Relaxed structures: NiAl(110) on Mo2C(110) (ζ-Fe2N structure)

The metal film is strained to fit the substrate, and the learned potential PET-MAD placed it. DFT then relaxed the substrate's upper half and the film's two nearest planes, with the rest of the film rigid.

The substrate's slab alone (36 C and 72 Mo atoms), relaxed in r2SCAN+rVV10:
108
Lattice="0 5.1975 0 -22.9933 0 0 0 0 28.9893" pbc="T T F"
Mo -22.528 0.388 5.5
Mo -14.864 0.388 5.5
Mo -7.199 0.388 5.5
Mo -18.695 2.209 5.5
Mo -11.03 2.209 5.5
Mo -3.366 2.209 5.5
C -21.857 3.788 5.952
C -14.193 3.788 5.952
C -6.528 3.788 5.952
C -18.025 4.009 5.951
C -10.361 4.009 5.951
C -2.696 4.009 5.951
Mo -16.153 3.112 6.355
Mo -8.489 3.112 6.355
Mo -0.825 3.112 6.355
Mo -19.985 4.683 6.356
Mo -12.32 4.683 6.356
Mo -4.656 4.683 6.356
Mo -17.299 0.374 7.127
Mo -9.634 0.374 7.127
Mo -1.97 0.374 7.127
Mo -21.131 2.224 7.127
Mo -13.467 2.224 7.127
Mo -5.802 2.224 7.127
C -19.214 1.293 7.166
C -15.382 1.306 7.166
C -11.549 1.293 7.166
C -7.717 1.306 7.166
C -3.885 1.293 7.166
C -0.053 1.306 7.166
Mo -18.43 3.03 8.102
Mo -10.766 3.03 8.102
Mo -3.101 3.03 8.102
Mo -22.261 4.766 8.102
Mo -14.597 4.766 8.102
Mo -6.932 4.766 8.102
Mo -19.733 0.393 8.992
Mo -12.068 0.393 8.992
Mo -4.404 0.393 8.992
Mo -15.899 2.206 8.992
Mo -8.235 2.206 8.992
Mo -0.571 2.206 8.992
Mo -20.885 3.013 9.909
Mo -13.221 3.013 9.909
Mo -5.556 3.013 9.909
Mo -17.053 4.783 9.909
Mo -9.388 4.783 9.909
Mo -1.724 4.783 9.909
C -22.814 3.898 9.95
C -18.981 3.898 9.95
C -15.149 3.898 9.95
C -11.317 3.898 9.95
C -7.485 3.898 9.95
C -3.652 3.898 9.95
Mo -22.067 0.421 10.862
Mo -14.402 0.421 10.862
Mo -6.738 0.421 10.862
C -20.134 1.295 10.861
C -16.302 1.304 10.86
C -12.47 1.295 10.861
C -8.637 1.304 10.86
C -4.805 1.295 10.861
C -0.973 1.304 10.86
Mo -18.235 2.178 10.862
Mo -10.57 2.178 10.862
Mo -2.906 2.178 10.862
Mo -15.56 2.993 11.817
Mo -7.896 2.993 11.817
Mo -0.231 2.993 11.817
Mo -19.392 4.803 11.816
Mo -11.728 4.803 11.816
Mo -4.063 4.803 11.816
Mo -16.861 0.432 12.701
Mo -9.197 0.432 12.701
Mo -1.532 0.432 12.701
Mo -20.694 2.166 12.701
Mo -13.029 2.166 12.701
Mo -5.365 2.166 12.701
C -19.912 3.903 13.639
C -16.08 3.893 13.639
C -12.247 3.903 13.639
C -8.415 3.893 13.639
C -4.583 3.903 13.639
C -0.751 3.893 13.639
Mo -17.994 2.973 13.686
Mo -10.329 2.973 13.686
Mo -2.665 2.973 13.686
Mo -21.826 4.822 13.686
Mo -14.161 4.822 13.686
Mo -6.497 4.822 13.686
Mo -19.142 0.517 14.452
Mo -11.477 0.517 14.452
Mo -3.813 0.517 14.452
Mo -22.974 2.082 14.452
Mo -15.31 2.082 14.452
Mo -7.645 2.082 14.452
C -21.102 1.188 14.858
C -13.438 1.188 14.858
C -5.774 1.188 14.858
C -17.27 1.411 14.858
C -9.606 1.411 14.858
C -1.941 1.411 14.858
Mo -20.43 2.987 15.305
Mo -12.766 2.987 15.305
Mo -5.101 2.987 15.305
Mo -16.6 4.809 15.305
Mo -8.935 4.809 15.305
Mo -1.271 4.809 15.305

The strained film alone (40 Al and 40 Ni atoms), relaxed in r2SCAN+rVV10:
80
Lattice="0 5.1975 0 -22.9933 0 0 0 0 28.9893" pbc="T T F"
Al -7.42 0.519 17.552
Al -14.318 1.039 17.552
Al -21.216 1.559 17.552
Al -5.121 2.078 17.552
Al -12.019 2.598 17.552
Al -18.917 3.118 17.552
Al -2.822 3.638 17.552
Al -9.72 4.157 17.552
Al -16.618 4.677 17.552
Al -0.522 5.197 17.552
Ni -18.917 0.519 17.684
Ni -2.822 1.039 17.684
Ni -9.72 1.558 17.684
Ni -16.618 2.078 17.684
Ni -0.522 2.598 17.684
Ni -7.42 3.118 17.684
Ni -14.318 3.638 17.684
Ni -21.216 4.157 17.684
Ni -5.121 4.677 17.684
Ni -12.019 5.197 17.684
Ni -15.468 0.259 19.644
Al -3.971 0.259 19.62
Ni -22.366 0.779 19.644
Al -10.869 0.779 19.62
Al -17.767 1.298 19.62
Ni -6.27 1.298 19.644
Ni -13.168 1.818 19.644
Al -1.672 1.818 19.62
Ni -20.067 2.338 19.644
Al -8.57 2.338 19.62
Al -15.468 2.858 19.62
Ni -3.971 2.858 19.644
Al -22.366 3.377 19.62
Ni -10.869 3.377 19.644
Ni -17.767 3.897 19.644
Al -6.27 3.897 19.62
Al -13.168 4.417 19.62
Ni -1.672 4.417 19.644
Al -20.067 4.937 19.62
Ni -8.57 4.937 19.644
Ni -18.916 0.518 21.647
Al -7.42 0.518 21.647
Al -14.318 1.038 21.647
Ni -2.821 1.038 21.647
Al -21.216 1.558 21.647
Ni -9.719 1.558 21.647
Ni -16.617 2.078 21.647
Al -5.12 2.078 21.647
Al -12.018 2.597 21.647
Ni -0.522 2.597 21.647
Al -18.916 3.117 21.647
Ni -7.42 3.117 21.647
Ni -14.318 3.637 21.647
Al -2.821 3.637 21.647
Ni -21.216 4.157 21.647
Al -9.719 4.156 21.647
Al -16.617 4.676 21.647
Ni -5.12 4.676 21.647
Ni -12.018 5.196 21.647
Al -0.522 5.196 21.647
Ni -15.467 0.258 23.667
Al -3.971 0.258 23.667
Ni -22.365 0.778 23.667
Al -10.869 0.778 23.667
Al -17.767 1.298 23.667
Ni -6.27 1.298 23.667
Ni -13.168 1.818 23.667
Al -1.671 1.818 23.667
Ni -20.066 2.337 23.667
Al -8.569 2.337 23.667
Al -15.467 2.857 23.667
Ni -3.971 2.857 23.667
Al -22.365 3.377 23.667
Ni -10.869 3.377 23.667
Ni -17.767 3.897 23.667
Al -6.27 3.897 23.667
Al -13.168 4.416 23.667
Ni -1.671 4.416 23.667
Al -20.066 4.936 23.667
Ni -8.569 4.936 23.667
